Relaxed structures: P-4m2 InGaSb2(001) [zincblende (100)] on I-42m Cu2HgSiTe4(001)

2 cells of InGaSb2(001) on 1 of Cu2HgSiTe4(001), with [110] along [100]; the film is strained by −2.6% and −2.6% in the plane and +2.7% along its normal. The learned potential PET-MAD placed the film on the substrate, for up to three pairs of terminations. DFT then relaxed up to 6 Å on each side of the interface, with the rest of the substrate held and the rest of the film rigid, and the same atoms of each slab alone.

The interface (8 Cu, 8 Ga, 4 Hg, 8 In, 16 Sb, 4 Si and 16 Te atoms), relaxed in r2SCAN+rVV10:
64
Lattice="6.1213 0 0 0 6.1213 0 0 0 60.48" pbc="T T F"
Cu 3.059 0.046 6.673
Te 4.968 1.529 6.701
Te 1.196 4.625 6.701
Hg 3.053 3.045 8.199
Si 6.12 6.12 8.364
Te 1.426 1.411 9.925
Te 4.687 4.707 9.917
Cu 3.061 0 11.27
Cu 0 3.061 11.27
Te 4.463 1.659 12.621
Te 1.659 4.463 12.621
Hg 0 0 14.218
Si 3.061 3.061 14.218
Te 1.659 1.659 15.816
Te 4.463 4.463 15.816
Cu 3.061 0 17.167
Cu 0 3.061 17.167
Te 4.719 1.402 18.517
Te 1.402 4.719 18.517
Si 0 0 20.115
Hg 3.061 3.061 20.115
Te 1.402 1.402 21.713
Te 4.719 4.719 21.713
Cu 3.061 0 23.063
Cu 0 3.061 23.063
Te 4.451 1.669 24.413
Te 1.674 4.447 24.414
Hg 6.12 6.117 25.941
Si 3.062 3.055 26.054
Te 1.553 1.681 27.612
Te 4.574 4.424 27.612
Cu 0.003 3.05 29.109
In 3.062 6.111 29.471
Sb 4.814 1.661 30.735
Sb 1.31 4.44 30.737
Ga 3.062 3.049 32.201
Ga 0 6.11 32.313
Sb 1.56 1.528 33.781
Sb 4.562 4.57 33.781
In 6.121 3.048 35.523
In 3.06 6.109 35.523
Sb 4.593 1.516 37.277
Sb 1.532 4.577 37.277
Ga 3.065 3.046 38.803
Ga 0.005 6.107 38.803
Sb 1.53 1.52 40.326
Sb 4.591 4.581 40.326
In 6.121 3.048 42.083
In 3.06 6.109 42.083
Sb 4.593 1.516 43.838
Sb 1.532 4.577 43.838
Ga 3.065 3.046 45.364
Ga 0.005 6.107 45.364
Sb 1.53 1.52 46.887
Sb 4.591 4.581 46.887
In 6.121 3.048 48.644
In 3.06 6.109 48.644
Sb 4.611 1.534 50.392
Sb 1.514 4.558 50.389
Ga 3.059 3.043 51.955
Ga 0.001 6.101 51.953
Sb 1.878 1.167 53.526
Sb 4.248 4.919 53.525
In 6.116 3.036 53.792

The strained slab of P-4m2 InGaSb2(001) [zincblende (100)] alone (8 Ga, 8 In and 16 Sb atoms), relaxed in r2SCAN+rVV10:
32
Lattice="6.1213 0 0 0 6.1213 0 0 0 38.4" pbc="T T F"
In 3.063 6.11 7.489
Sb 4.937 1.862 7.756
Sb 1.188 4.236 7.754
Ga 3.06 3.046 9.357
Ga 6.121 6.106 9.357
Sb 1.542 1.503 10.907
Sb 4.577 4.589 10.908
In 6.117 3.043 12.65
In 3.057 6.104 12.65
Sb 4.589 1.511 14.404
Sb 1.529 4.572 14.404
Ga 3.062 3.041 15.93
Ga 0.001 6.102 15.93
Sb 1.527 1.515 17.453
Sb 4.587 4.576 17.453
In 6.117 3.043 19.21
In 3.057 6.104 19.21
Sb 4.589 1.511 20.965
Sb 1.529 4.572 20.965
Ga 3.062 3.041 22.491
Ga 0.001 6.102 22.491
Sb 1.527 1.515 24.014
Sb 4.587 4.576 24.014
In 6.117 3.043 25.771
In 3.057 6.104 25.771
Sb 4.608 1.529 27.519
Sb 1.511 4.553 27.516
Ga 3.056 3.038 29.082
Ga 6.119 6.096 29.08
Sb 1.875 1.162 30.653
Sb 4.244 4.914 30.652
In 6.112 3.031 30.919

The interface (8 Cu, 8 Ga, 4 Hg, 8 In, 16 Sb, 4 Si and 16 Te atoms), relaxed in r2SCAN+rVV10:
64
Lattice="6.1213 0 0 0 6.1213 0 0 0 60.48" pbc="T T F"
Cu 3.059 0.046 6.693
Te 4.968 1.529 6.721
Te 1.196 4.625 6.721
Hg 3.053 3.045 8.219
Si 6.12 6.12 8.384
Te 1.426 1.411 9.945
Te 4.687 4.707 9.937
Cu 3.061 0 11.29
Cu 0 3.061 11.29
Te 4.463 1.659 12.641
Te 1.659 4.463 12.641
Hg 0 0 14.238
Si 3.061 3.061 14.238
Te 1.659 1.659 15.836
Te 4.463 4.463 15.836
Cu 3.061 0 17.187
Cu 0 3.061 17.187
Te 4.719 1.402 18.537
Te 1.402 4.719 18.537
Si 0 0 20.135
Hg 3.061 3.061 20.135
Te 1.402 1.402 21.733
Te 4.719 4.719 21.733
Cu 3.061 0 23.083
Cu 0 3.061 23.083
Te 4.458 1.675 24.433
Te 1.666 4.441 24.434
Hg 6.117 6.114 25.965
Si 3.059 3.054 26.072
Te 1.612 1.615 27.633
Te 4.509 4.487 27.634
Cu 6.12 3.049 28.988
Ga 3.058 6.11 29.402
Sb 4.761 1.587 30.512
Sb 1.357 4.51 30.513
In 3.058 3.047 32.19
In 6.118 6.108 32.338
Sb 1.559 1.54 34.014
Sb 4.561 4.548 34.014
Ga 0 3.044 35.526
Ga 3.061 6.105 35.526
Sb 4.586 1.518 37.049
Sb 1.526 4.579 37.049
In 3.055 3.046 38.806
In 6.116 6.107 38.806
Sb 1.528 1.514 40.56
Sb 4.588 4.575 40.56
Ga 0 3.044 42.086
Ga 3.061 6.105 42.086
Sb 4.586 1.518 43.609
Sb 1.526 4.579 43.609
In 3.055 3.046 45.367
In 6.116 6.107 45.367
Sb 1.528 1.514 47.121
Sb 4.588 4.575 47.121
Ga 0 3.044 48.647
Ga 3.061 6.105 48.647
Sb 4.594 1.525 50.151
Sb 1.521 4.573 50.151
In 3.056 3.043 51.935
In 6.117 6.107 51.934
Sb 1.758 1.281 53.758
Ga 6.115 3.046 53.774
Sb 4.353 4.811 53.752

The strained slab of P-4m2 InGaSb2(001) [zincblende (100)] alone (8 Ga, 8 In and 16 Sb atoms), relaxed in r2SCAN+rVV10:
32
Lattice="6.1213 0 0 0 6.1213 0 0 0 38.4" pbc="T T F"
Sb 4.826 1.753 7.529
Sb 1.292 4.34 7.528
Ga 3.06 6.107 7.542
In 3.056 3.044 9.372
In 6.117 6.104 9.371
Sb 1.532 1.506 11.134
Sb 4.585 4.575 11.134
Ga 6.119 3.039 12.648
Ga 3.058 6.099 12.648
Sb 4.583 1.513 14.171
Sb 1.522 4.573 14.171
In 3.052 3.041 15.928
In 6.113 6.101 15.928
Sb 1.525 1.508 17.682
Sb 4.585 4.569 17.682
Ga 6.119 3.039 19.208
Ga 3.058 6.099 19.208
Sb 4.583 1.513 20.731
Sb 1.522 4.573 20.731
In 3.052 3.041 22.489
In 6.113 6.101 22.489
Sb 1.525 1.508 24.243
Sb 4.585 4.569 24.243
Ga 6.119 3.039 25.769
Ga 3.058 6.099 25.769
Sb 4.591 1.52 27.273
Sb 1.518 4.568 27.273
In 3.053 3.037 29.057
In 6.114 6.102 29.056
Sb 1.755 1.276 30.88
Ga 6.112 3.041 30.896
Sb 4.349 4.805 30.874
